Relaxed structures from a DFT study of CCC adsorbed on Mo(321)

They can include metastable forms and reference structures, such as a clean host or a free molecule. Learned potentials proposed many of the starting structures, and made any amorphous part.

A slab (C3Mo66), relaxed in rev-vdW-DF2 with the first 30 atoms held:
69
Lattice="9.9571 0 0 -1.9914 11.1768 0 0 0 22.5" pbc="T T F"
Mo 0 0 6
Mo 7.966 1.863 6
Mo 5.974 3.726 6
Mo 3.983 5.588 6
Mo 1.991 7.451 6
Mo 0 9.314 6
Mo 2.987 0.532 6.841
Mo 0.996 2.395 6.841
Mo 8.961 4.258 6.841
Mo 6.97 6.121 6.841
Mo 4.978 7.983 6.841
Mo 2.987 9.846 6.841
Mo 5.974 1.065 7.683
Mo 3.983 2.927 7.683
Mo 1.991 4.79 7.683
Mo 0 6.653 7.683
Mo 7.966 8.516 7.683
Mo 5.974 10.379 7.683
Mo 8.961 1.597 8.525
Mo 6.97 3.46 8.525
Mo 4.978 5.322 8.525
Mo 2.987 7.185 8.525
Mo 0.996 9.048 8.525
Mo -0.996 10.911 8.525
Mo 3.983 0.266 9.366
Mo 1.991 2.129 9.366
Mo 0 3.992 9.366
Mo 7.966 5.854 9.366
Mo 5.974 7.717 9.366
Mo 3.983 9.58 9.366
Mo 6.988 0.797 10.223
Mo 5 2.646 10.217
Mo 3.012 4.508 10.21
Mo 1.022 6.374 10.205
Mo -1.001 8.258 10.168
Mo 6.982 10.104 10.227
Mo 0.028 1.299 11.079
Mo 7.999 3.165 11.073
Mo 6.016 5.026 11.077
Mo 4.036 6.907 11.066
Mo 2.053 8.771 11.056
Mo 0.019 10.614 11.083
Mo 3.027 1.827 11.923
Mo 1.022 3.693 11.914
Mo -0.986 5.561 11.908
Mo 7.014 7.465 11.913
Mo 5.038 9.326 11.913
Mo 3.023 11.15 11.907
Mo 0.092 7.932 12.592
Mo 7.98 0.548 12.798
Mo 5.989 2.382 12.79
Mo 4.022 4.219 12.778
Mo 2.107 6.023 12.757
Mo 7.99 9.84 12.899
Mo 0.933 1.156 13.507
Mo 8.908 2.947 13.512
Mo 6.963 4.794 13.496
Mo 4.983 6.672 13.483
Mo 2.894 8.494 13.552
Mo 0.877 10.431 13.561
Mo 1.945 3.432 14.238
Mo 0.028 5.456 14.22
Mo 3.888 10.863 14.229
Mo 3.951 1.569 14.25
Mo 7.854 7.299 14.294
Mo 5.818 9.018 14.281
C 1.315 7.304 14.359
C -0.585 8.985 14.38
C -0.001 7.704 14.774

A slab (C3Mo66), relaxed in rev-vdW-DF2 with the first 30 atoms held:
69
Lattice="9.9571 0 0 -1.9914 11.1768 0 0 0 22.5" pbc="T T F"
Mo 0 0 6
Mo 7.966 1.863 6
Mo 5.974 3.726 6
Mo 3.983 5.588 6
Mo 1.991 7.451 6
Mo 0 9.314 6
Mo 2.987 0.532 6.841
Mo 0.996 2.395 6.841
Mo 8.961 4.258 6.841
Mo 6.97 6.121 6.841
Mo 4.978 7.983 6.841
Mo 2.987 9.846 6.841
Mo 5.974 1.065 7.683
Mo 3.983 2.927 7.683
Mo 1.991 4.79 7.683
Mo 0 6.653 7.683
Mo 7.966 8.516 7.683
Mo 5.974 10.379 7.683
Mo 8.961 1.597 8.525
Mo 6.97 3.46 8.525
Mo 4.978 5.322 8.525
Mo 2.987 7.185 8.525
Mo 0.996 9.048 8.525
Mo -0.996 10.911 8.525
Mo 3.983 0.266 9.366
Mo 1.991 2.129 9.366
Mo 0 3.992 9.366
Mo 7.966 5.854 9.366
Mo 5.974 7.717 9.366
Mo 3.983 9.58 9.366
Mo 6.984 0.791 10.223
Mo 4.999 2.645 10.217
Mo 3.013 4.514 10.21
Mo 1.012 6.385 10.226
Mo -0.986 8.245 10.198
Mo 6.986 10.101 10.224
Mo 4.044 6.886 11.04
Mo 0.023 10.637 11.042
Mo 0.026 1.307 11.071
Mo 8.001 3.166 11.076
Mo 6.029 5.013 11.072
Mo 2.026 8.757 11.066
Mo 3.006 1.852 11.903
Mo 1.02 3.698 11.917
Mo -0.951 5.578 11.909
Mo 7.022 7.432 11.911
Mo 5.031 9.323 11.908
Mo 3.006 11.134 11.927
Mo 7.999 0.555 12.79
Mo 5.984 2.34 12.789
Mo 4.043 4.232 12.768
Mo 2.072 6.038 12.758
Mo 0.013 8.014 12.771
Mo 7.973 9.85 12.764
Mo 0.956 1.08 13.494
Mo 8.906 2.913 13.493
Mo 7.001 4.787 13.502
Mo 5.01 6.647 13.466
Mo 3.013 8.369 13.466
Mo 0.922 10.464 13.527
Mo 3.934 1.653 14.25
Mo 1.947 3.43 14.236
Mo 7.908 7.17 14.25
Mo 5.931 9.027 14.208
Mo 0.078 5.418 14.261
Mo 3.772 10.807 14.332
C 1.007 7.258 14.614
C 1.366 8.564 14.899
C 2.215 9.626 15.099

A slab (C3Mo66), relaxed in rev-vdW-DF2 with the first 30 atoms held:
69
Lattice="9.9571 0 0 -1.9914 11.1768 0 0 0 22.5" pbc="T T F"
Mo 0 0 6
Mo 7.966 1.863 6
Mo 5.974 3.726 6
Mo 3.983 5.588 6
Mo 1.991 7.451 6
Mo 0 9.314 6
Mo 2.987 0.532 6.841
Mo 0.996 2.395 6.841
Mo 8.961 4.258 6.841
Mo 6.97 6.121 6.841
Mo 4.978 7.983 6.841
Mo 2.987 9.846 6.841
Mo 5.974 1.065 7.683
Mo 3.983 2.927 7.683
Mo 1.991 4.79 7.683
Mo 0 6.653 7.683
Mo 7.966 8.516 7.683
Mo 5.974 10.379 7.683
Mo 8.961 1.597 8.525
Mo 6.97 3.46 8.525
Mo 4.978 5.322 8.525
Mo 2.987 7.185 8.525
Mo 0.996 9.048 8.525
Mo -0.996 10.911 8.525
Mo 3.983 0.266 9.366
Mo 1.991 2.129 9.366
Mo 0 3.992 9.366
Mo 7.966 5.854 9.366
Mo 5.974 7.717 9.366
Mo 3.983 9.58 9.366
Mo 6.987 0.797 10.225
Mo 4.989 2.657 10.198
Mo 3.003 4.512 10.224
Mo 1.01 6.379 10.223
Mo -0.976 8.234 10.217
Mo 6.995 10.102 10.21
Mo 0.062 1.297 11.041
Mo 5.998 5.049 11.042
Mo 8.001 3.169 11.065
Mo 4.009 6.896 11.072
Mo 2.027 8.755 11.077
Mo 0.054 10.603 11.072
Mo 3.04 1.844 11.911
Mo 1.048 3.734 11.909
Mo -0.977 5.547 11.926
Mo 6.99 7.44 11.903
Mo 5.003 9.286 11.917
Mo 3.031 11.166 11.909
Mo 8.045 0.452 12.759
Mo 5.988 2.426 12.769
Mo 3.991 4.261 12.765
Mo 2.025 6.143 12.79
Mo 0.01 7.929 12.789
Mo 8.025 9.82 12.768
Mo 1.026 1.06 13.467
Mo 8.986 2.783 13.464
Mo 6.898 4.876 13.527
Mo 4.94 6.67 13.494
Mo 2.933 8.501 13.494
Mo 1.027 10.377 13.501
Mo 1.951 3.435 14.209
Mo 7.918 7.242 14.25
Mo 5.93 9.02 14.238
Mo 3.927 1.584 14.251
Mo -0.212 5.22 14.331
Mo 4.063 11.004 14.259
C 6.973 1.671 14.617
C 7.337 2.975 14.898
C 8.187 4.036 15.098
